Relaxed structures from a DFT study of atomic Cl adsorbed on α-cristobalite SiO2(101) with 4.9 Si-H per nm²

They can include metastable forms and reference structures, such as a clean host or a free molecule. Learned potentials proposed many of the starting structures, and made any amorphous part.

A slab (ClH16O56Si32, net moment 1 μB), relaxed in r2SCAN+rVV10 with the first 40 atoms held:
105
Lattice="12.8567 0 0 -2.0524 12.6918 0 0 0 25" pbc="T T F"
H 7.08 2.814 5
H 3.353 5.987 5
H -0.375 9.16 5
H 8.755 12.333 5
H 1.73 0.184 5.474
H 10.859 3.357 5.474
H 7.132 6.53 5.474
H 3.405 9.703 5.474
O 5.86 1.102 6.332
O 2.133 4.275 6.332
O 11.262 7.448 6.332
O 7.535 10.621 6.332
Si 6.589 2.542 6.355
Si 2.862 5.715 6.355
Si -0.866 8.888 6.355
Si 8.264 12.061 6.355
Si 2.254 0.294 6.843
O 9.267 0.518 6.773
Si 11.383 3.467 6.843
O 5.539 3.691 6.773
Si 7.656 6.64 6.843
O 1.812 6.864 6.773
Si 3.929 9.813 6.843
O 10.941 10.037 6.773
O 0 2.816 6.898
O 9.129 5.989 6.898
O 5.402 9.162 6.898
O 1.675 12.335 6.898
Si 5.232 0.017 7.345
O 2.383 1.84 7.29
Si 1.505 3.19 7.345
O 11.512 5.013 7.29
Si 10.634 6.363 7.345
O 7.785 8.186 7.29
Si 6.907 9.536 7.345
O 4.058 11.358 7.29
O 7.806 2.577 7.414
O 4.078 5.75 7.414
O 0.351 8.923 7.414
O 9.48 12.096 7.414
Si 9.104 1.718 7.846
Si 5.377 4.891 7.842
Si 1.648 8.066 7.842
Si 10.779 11.238 7.846
O 10.407 2.674 7.864
O 6.677 5.849 7.867
O 2.955 9.016 7.866
O -0.774 12.192 7.864
O 5.266 0.648 8.832
O 1.542 3.819 8.834
O 10.668 6.991 8.834
O 6.926 10.166 8.835
O 8.904 1.123 9.329
O 5.177 4.289 9.325
O 1.441 7.467 9.325
O 10.583 10.642 9.331
Si 4.724 0.374 10.326
O 0.252 2.1 10.324
Si 0.988 3.537 10.323
O 9.36 5.283 10.319
Si 10.111 6.714 10.323
O 5.649 8.474 10.344
Si 6.401 9.917 10.339
O 1.942 11.625 10.341
O 3.67 1.526 10.739
O -0.058 4.692 10.74
O 9.071 7.872 10.742
Si 9.528 1.277 10.814
Si 5.797 4.421 10.81
Si 2.045 7.622 10.814
Si -1.651 10.79 10.816
O 5.353 11.061 10.769
O 10.995 0.607 10.876
O 7.266 3.768 10.887
O 3.52 6.941 10.866
O -0.178 10.132 10.877
O 9.684 2.833 11.23
O 5.948 5.991 11.216
O 2.219 9.167 11.24
O -1.509 12.343 11.245
Si 12.499 0.993 11.338
Si 8.775 4.167 11.337
Si 5.033 7.313 11.267
Si 1.325 10.516 11.348
O 5.939 0.433 11.387
O 2.198 3.577 11.395
O 11.32 6.739 11.396
O 7.629 9.943 11.379
O 8.548 0.524 11.846
Si 3.503 2.718 11.829
O 4.808 3.68 11.838
Si -0.228 5.886 11.829
O 1.075 6.848 11.837
Si 8.918 9.071 11.833
O 10.233 10.014 11.84
Si 5.184 12.266 11.852
H 12.526 1.507 12.715
H 8.802 4.676 12.715
H 1.35 11.016 12.729
H 5.084 7.954 12.848
H 3.319 2.185 13.181
H -0.41 5.351 13.181
H 8.719 8.537 13.18
H 4.98 11.763 13.208
Cl 5.277 8.842 14.072

A slab (ClH16O56Si32, net moment 1 μB), relaxed in r2SCAN+rVV10 with the first 40 atoms held:
105
Lattice="12.8567 0 0 -2.0524 12.6918 0 0 0 25" pbc="T T F"
H 7.08 2.814 5
H 3.353 5.987 5
H -0.375 9.16 5
H 8.755 12.333 5
H 1.73 0.184 5.474
H 10.859 3.357 5.474
H 7.132 6.53 5.474
H 3.405 9.703 5.474
O 5.86 1.102 6.332
O 2.133 4.275 6.332
O 11.262 7.448 6.332
O 7.535 10.621 6.332
Si 6.589 2.542 6.355
Si 2.862 5.715 6.355
Si -0.866 8.888 6.355
Si 8.264 12.061 6.355
Si 2.254 0.294 6.843
O 9.267 0.518 6.773
Si 11.383 3.467 6.843
O 5.539 3.691 6.773
Si 7.656 6.64 6.843
O 1.812 6.864 6.773
Si 3.929 9.813 6.843
O 10.941 10.037 6.773
O 0 2.816 6.898
O 9.129 5.989 6.898
O 5.402 9.162 6.898
O 1.675 12.335 6.898
Si 5.232 0.017 7.345
O 2.383 1.84 7.29
Si 1.505 3.19 7.345
O 11.512 5.013 7.29
Si 10.634 6.363 7.345
O 7.785 8.186 7.29
Si 6.907 9.536 7.345
O 4.058 11.358 7.29
O 7.806 2.577 7.414
O 4.078 5.75 7.414
O 0.351 8.923 7.414
O 9.48 12.096 7.414
Si 9.104 1.718 7.846
Si 5.377 4.891 7.842
Si 1.648 8.066 7.843
Si 10.779 11.238 7.846
O 10.407 2.674 7.864
O 6.677 5.849 7.867
O 2.955 9.016 7.866
O -0.774 12.192 7.864
O 5.265 0.646 8.833
O 1.541 3.818 8.834
O 10.667 6.991 8.834
O 6.931 10.166 8.834
O 8.904 1.123 9.329
O 5.176 4.291 9.326
O 1.44 7.467 9.326
O 10.581 10.642 9.33
Si 4.718 0.374 10.326
O 0.245 2.103 10.323
Si 0.985 3.539 10.322
O 9.356 5.284 10.318
Si 10.107 6.715 10.322
O 5.638 8.474 10.332
Si 6.395 9.915 10.334
O 1.93 11.628 10.338
O 3.669 1.53 10.736
O -0.061 4.696 10.737
O 9.068 7.874 10.74
Si 9.524 1.278 10.815
Si 5.794 4.426 10.811
Si 2.041 7.625 10.815
Si -1.658 10.792 10.818
O 5.35 11.062 10.759
O 10.99 0.607 10.882
O 7.263 3.771 10.891
O 3.515 6.942 10.871
O -0.186 10.131 10.884
O 9.679 2.834 11.231
O 5.945 5.995 11.216
O 2.214 9.171 11.238
O -1.513 12.345 11.244
Si 12.495 0.995 11.339
Si 8.772 4.169 11.338
Si 5.03 7.317 11.267
Si 1.318 10.518 11.348
O 5.93 0.427 11.391
O 2.193 3.577 11.397
O 11.314 6.739 11.397
O 7.613 9.933 11.387
O 8.54 0.526 11.844
Si 3.5 2.72 11.828
O 4.803 3.684 11.839
Si -0.232 5.887 11.829
O 1.069 6.852 11.838
Si 8.911 9.069 11.834
O 10.221 10.02 11.839
Si 5.18 12.262 11.848
H 12.524 1.51 12.716
H 8.802 4.68 12.716
H 1.348 11.019 12.729
H 5.085 7.971 12.879
H 3.317 2.184 13.179
H -0.413 5.35 13.18
H 8.72 8.533 13.182
H 4.982 11.748 13.201
Cl 5.241 8.769 14.138

A slab (ClH16O56Si32, net moment 1 μB), relaxed in r2SCAN+rVV10 with the first 40 atoms held:
105
Lattice="12.8567 0 0 -2.0524 12.6918 0 0 0 25" pbc="T T F"
H 7.08 2.814 5
H 3.353 5.987 5
H -0.375 9.16 5
H 8.755 12.333 5
H 1.73 0.184 5.474
H 10.859 3.357 5.474
H 7.132 6.53 5.474
H 3.405 9.703 5.474
O 5.86 1.102 6.332
O 2.133 4.275 6.332
O 11.262 7.448 6.332
O 7.535 10.621 6.332
Si 6.589 2.542 6.355
Si 2.862 5.715 6.355
Si -0.866 8.888 6.355
Si 8.264 12.061 6.355
Si 2.254 0.294 6.843
O 9.267 0.518 6.773
Si 11.383 3.467 6.843
O 5.539 3.691 6.773
Si 7.656 6.64 6.843
O 1.812 6.864 6.773
Si 3.929 9.813 6.843
O 10.941 10.037 6.773
O 0 2.816 6.898
O 9.129 5.989 6.898
O 5.402 9.162 6.898
O 1.675 12.335 6.898
Si 5.232 0.017 7.345
O 2.383 1.84 7.29
Si 1.505 3.19 7.345
O 11.512 5.013 7.29
Si 10.634 6.363 7.345
O 7.785 8.186 7.29
Si 6.907 9.536 7.345
O 4.058 11.358 7.29
O 7.806 2.577 7.414
O 4.078 5.75 7.414
O 0.351 8.923 7.414
O 9.48 12.096 7.414
Si 9.104 1.719 7.845
Si 5.376 4.892 7.844
Si 1.649 8.065 7.845
Si 10.778 11.238 7.845
O 10.408 2.673 7.866
O 6.68 5.846 7.865
O 2.953 9.02 7.864
O -0.774 12.192 7.865
O 5.26 0.644 8.835
O 1.54 3.818 8.834
O 10.665 6.99 8.835
O 6.944 10.161 8.834
O 8.902 1.128 9.332
O 5.171 4.298 9.329
O 1.448 7.472 9.331
O 10.575 10.645 9.33
Si 4.705 0.378 10.324
O 0.235 2.113 10.325
Si 0.98 3.547 10.322
O 9.359 5.286 10.33
Si 10.106 6.719 10.323
O 5.624 8.471 10.337
Si 6.387 9.892 10.321
O 1.918 11.634 10.35
O 3.67 1.54 10.744
O -0.064 4.707 10.732
O 9.065 7.882 10.736
O 5.349 11.072 10.708
Si 9.519 1.285 10.818
Si 5.784 4.46 10.816
Si 2.057 7.626 10.82
Si -1.667 10.799 10.817
O 10.984 0.618 10.894
O 7.25 3.788 10.889
O 3.525 6.958 10.897
O -0.198 10.134 10.887
O 5.936 6.014 11.235
O 2.205 9.178 11.247
O -1.519 12.352 11.242
Si 12.493 1.004 11.343
O 9.655 2.835 11.251
Si 8.754 4.179 11.346
Si 5.03 7.352 11.35
O 5.931 0.426 11.383
O 2.183 3.581 11.4
O 11.313 6.751 11.399
O 7.591 9.932 11.396
Si 1.306 10.52 11.356
O 8.534 0.511 11.839
Si 3.498 2.736 11.831
O 4.795 3.702 11.841
Si -0.232 5.899 11.824
O 1.069 6.861 11.839
Si 8.9 9.076 11.827
O 10.204 10.034 11.839
Si 5.18 12.259 11.787
H 12.529 1.515 12.721
H 8.786 4.691 12.724
H 5.067 7.854 12.73
H 1.325 11.023 12.736
H 3.317 2.197 13.183
H -0.416 5.356 13.174
H 8.713 8.538 13.177
H 6.949 2.346 13.509
Cl 4.899 11.472 13.636

A slab (ClH16O56Si32, net moment 1 μB), relaxed in r2SCAN+rVV10 with the first 40 atoms held:
105
Lattice="12.8567 0 0 -2.0524 12.6918 0 0 0 25" pbc="T T F"
H 7.08 2.814 5
H 3.353 5.987 5
H -0.375 9.16 5
H 8.755 12.333 5
H 1.73 0.184 5.474
H 10.859 3.357 5.474
H 7.132 6.53 5.474
H 3.405 9.703 5.474
O 5.86 1.102 6.332
O 2.133 4.275 6.332
O 11.262 7.448 6.332
O 7.535 10.621 6.332
Si 6.589 2.542 6.355
Si 2.862 5.715 6.355
Si -0.866 8.888 6.355
Si 8.264 12.061 6.355
Si 2.254 0.294 6.843
O 9.267 0.518 6.773
Si 11.383 3.467 6.843
O 5.539 3.691 6.773
Si 7.656 6.64 6.843
O 1.812 6.864 6.773
Si 3.929 9.813 6.843
O 10.941 10.037 6.773
O 0 2.816 6.898
O 9.129 5.989 6.898
O 5.402 9.162 6.898
O 1.675 12.335 6.898
Si 5.232 0.017 7.345
O 2.383 1.84 7.29
Si 1.505 3.19 7.345
O 11.512 5.013 7.29
Si 10.634 6.363 7.345
O 7.785 8.186 7.29
Si 6.907 9.536 7.345
O 4.058 11.358 7.29
O 7.806 2.577 7.414
O 4.078 5.75 7.414
O 0.351 8.923 7.414
O 9.48 12.096 7.414
Si 9.104 1.718 7.845
Si 5.376 4.891 7.843
Si 1.652 8.069 7.847
Si 10.776 11.238 7.843
O 10.408 2.673 7.865
O 6.68 5.845 7.865
O 2.955 9.021 7.864
O -0.773 12.189 7.866
O 5.265 0.639 8.838
O 1.535 3.812 8.837
O 10.665 6.982 8.839
O 6.941 10.162 8.835
O 8.898 1.12 9.327
O 5.164 4.282 9.32
O 1.466 7.51 9.35
O 10.554 10.64 9.323
Si 4.705 0.334 10.318
O 0.234 2.069 10.298
Si 0.971 3.507 10.318
O 9.351 5.25 10.301
Si 10.097 6.684 10.319
O 5.644 8.423 10.295
Si 6.38 9.863 10.317
O 1.922 11.578 10.288
O 3.646 1.474 10.747
O -0.085 4.651 10.742
O 9.052 7.839 10.742
O 5.328 11.011 10.743
Si 9.503 1.259 10.819
Si 5.775 4.42 10.809
Si -1.692 10.776 10.811
O 10.971 0.592 10.894
O 7.243 3.752 10.881
O 3.528 6.98 10.942
Si 2.05 7.609 10.853
O -0.219 10.11 10.858
O 5.924 5.97 11.236
Si 12.481 0.981 11.334
O 9.649 2.809 11.256
Si 8.748 4.152 11.33
Si 5.06 7.334 11.347
O 2.156 9.165 11.348
Si 1.263 10.538 11.341
O -1.537 12.322 11.256
O 5.9 0.359 11.404
O 2.174 3.531 11.397
O 11.297 6.702 11.402
O 7.58 9.89 11.399
O 8.514 0.484 11.829
Si 3.488 2.682 11.825
O 4.789 3.644 11.821
Si -0.249 5.849 11.828
O 1.054 6.804 11.823
Si 8.89 9.036 11.828
O 10.193 9.995 11.83
Si 5.166 12.207 11.831
H 12.523 1.515 12.703
H 8.776 4.684 12.701
H 5.167 7.856 12.712
H 1.253 11.131 12.681
H 3.311 2.155 13.181
H -0.427 5.316 13.181
H 8.71 8.504 13.181
H 4.992 11.674 13.185
Cl 2.62 8.874 13.947
